Relaxed structures: Gd3GaC

In Gd3GaC, every Gd atom was replaced by Y, La or Lu. Each began in the structure of Gd3GaC, and the atoms and the lattice relaxed within its symmetry.

Gd3GaC (Pm-3m), spin-polarized, relaxed in PBEsol+U (VASP):
{"group": "Pm-3m", "cell": {"a": 4.871}, "sites": [["C", "1b", 0.5, 0.5, 0.5], ["Ga", "1a", 0, 0, 0], ["Gd", "3c", 0, 0.5, 0.5]]}

Gd3GaC (Pm-3m), spin-polarized, relaxed in optPBE-vdW (VASP):
{"group": "Pm-3m", "cell": {"a": 4.92}, "sites": [["C", "1b", 0.5, 0.5, 0.5], ["Ga", "1a", 0, 0, 0], ["Gd", "3c", 0, 0.5, 0.5]]}

Gd3GaC (Pm-3m), spin-polarized, relaxed in HSE03 (our DFT code):
{"group": "Pm-3m", "cell": {"a": 4.93}, "sites": [["C", "1b", 0.5, 0.5, 0.5], ["Ga", "1a", 0, 0, 0], ["Gd", "3c", 0, 0.5, 0.5]]}

Y3GaC (Pm-3m), unstable to distortion according to a learned potential, relaxed in PBEsol+U (VASP):
{"group": "Pm-3m", "cell": {"a": 4.806}, "sites": [["C", "1b", 0.5, 0.5, 0.5], ["Ga", "1a", 0, 0, 0], ["Y", "3c", 0, 0.5, 0.5]]}

Y3GaC (Pm-3m), unstable to distortion according to a learned potential, relaxed in HSE06 (our DFT code):
{"group": "Pm-3m", "cell": {"a": 4.852}, "sites": [["C", "1b", 0.5, 0.5, 0.5], ["Ga", "1a", 0, 0, 0], ["Y", "3c", 0, 0.5, 0.5]]}

Y3GaC (Pm-3m), unstable to distortion according to a learned potential, relaxed in HSE03 (our DFT code):
{"group": "Pm-3m", "cell": {"a": 4.855}, "sites": [["C", "1b", 0.5, 0.5, 0.5], ["Ga", "1a", 0, 0, 0], ["Y", "3c", 0, 0.5, 0.5]]}

La3GaC (Pm-3m), unstable to distortion according to a learned potential, relaxed in PBEsol+U (VASP):
{"group": "Pm-3m", "cell": {"a": 5.103}, "sites": [["C", "1b", 0.5, 0.5, 0.5], ["Ga", "1a", 0, 0, 0], ["La", "3c", 0, 0.5, 0.5]]}

La3GaC (Pm-3m), unstable to distortion according to a learned potential, relaxed in optPBE-vdW (VASP):
{"group": "Pm-3m", "cell": {"a": 5.195}, "sites": [["C", "1b", 0.5, 0.5, 0.5], ["Ga", "1a", 0, 0, 0], ["La", "3c", 0, 0.5, 0.5]]}

La3GaC (Pm-3m), unstable to distortion according to a learned potential, relaxed in r2SCAN (VASP):
{"group": "Pm-3m", "cell": {"a": 5.186}, "sites": [["C", "1b", 0.5, 0.5, 0.5], ["Ga", "1a", 0, 0, 0], ["La", "3c", 0, 0.5, 0.5]]}

La3GaC (Pm-3m), unstable to distortion according to a learned potential, relaxed in HSE06 (our DFT code):
{"group": "Pm-3m", "cell": {"a": 5.198}, "sites": [["C", "1b", 0.5, 0.5, 0.5], ["Ga", "1a", 0, 0, 0], ["La", "3c", 0, 0.5, 0.5]]}

La3GaC (Pm-3m), unstable to distortion according to a learned potential, relaxed in HSE03 (our DFT code):
{"group": "Pm-3m", "cell": {"a": 5.196}, "sites": [["C", "1b", 0.5, 0.5, 0.5], ["Ga", "1a", 0, 0, 0], ["La", "3c", 0, 0.5, 0.5]]}

Lu3GaC (Pm-3m), relaxed in PBEsol (our DFT code):
{"group": "Pm-3m", "cell": {"a": 4.651}, "sites": [["C", "1b", 0.5, 0.5, 0.5], ["Ga", "1a", 0, 0, 0], ["Lu", "3c", 0, 0.5, 0.5]]}

Lu3GaC (Pm-3m), relaxed in PBEsol+U (VASP):
{"group": "Pm-3m", "cell": {"a": 4.657}, "sites": [["C", "1b", 0.5, 0.5, 0.5], ["Ga", "1a", 0, 0, 0], ["Lu", "3c", 0, 0.5, 0.5]]}

Lu3GaC (Pm-3m), relaxed in r2SCAN (VASP):
{"group": "Pm-3m", "cell": {"a": 4.699}, "sites": [["C", "1b", 0.5, 0.5, 0.5], ["Ga", "1a", 0, 0, 0], ["Lu", "3c", 0, 0.5, 0.5]]}

Lu3GaC (Pm-3m), relaxed in HSE06 (our DFT code):
{"group": "Pm-3m", "cell": {"a": 4.721}, "sites": [["C", "1b", 0.5, 0.5, 0.5], ["Ga", "1a", 0, 0, 0], ["Lu", "3c", 0, 0.5, 0.5]]}

Lu3GaC (Pm-3m), relaxed in HSE03 (our DFT code):
{"group": "Pm-3m", "cell": {"a": 4.723}, "sites": [["C", "1b", 0.5, 0.5, 0.5], ["Ga", "1a", 0, 0, 0], ["Lu", "3c", 0, 0.5, 0.5]]}

La3GaC (Pm-3m), held on the lattice of Gd3GaC, relaxed in PBEsol (our DFT code):
{"group": "Pm-3m", "cell": {"a": 4.842}, "sites": [["C", "1b", 0.5, 0.5, 0.5], ["Ga", "1a", 0, 0, 0], ["La", "3c", 0, 0.5, 0.5]]}

La3GaC (Pm-3m), held on the lattice of Gd3GaC, relaxed in PBEsol+U (VASP):
{"group": "Pm-3m", "cell": {"a": 4.871}, "sites": [["C", "1b", 0.5, 0.5, 0.5], ["Ga", "1a", 0, 0, 0], ["La", "3c", 0, 0.5, 0.5]]}

La3GaC (Pm-3m), held on the lattice of Gd3GaC, relaxed in r2SCAN (VASP):
{"group": "Pm-3m", "cell": {"a": 4.907}, "sites": [["C", "1b", 0.5, 0.5, 0.5], ["Ga", "1a", 0, 0, 0], ["La", "3c", 0, 0.5, 0.5]]}

La3GaC (Pm-3m), held on the lattice of Gd3GaC, relaxed in HSE06 (our DFT code):
{"group": "Pm-3m", "cell": {"a": 4.929}, "sites": [["C", "1b", 0.5, 0.5, 0.5], ["Ga", "1a", 0, 0, 0], ["La", "3c", 0, 0.5, 0.5]]}

La3GaC (Pm-3m), held on the lattice of Gd3GaC, relaxed in HSE03 (our DFT code):
{"group": "Pm-3m", "cell": {"a": 4.93}, "sites": [["C", "1b", 0.5, 0.5, 0.5], ["Ga", "1a", 0, 0, 0], ["La", "3c", 0, 0.5, 0.5]]}
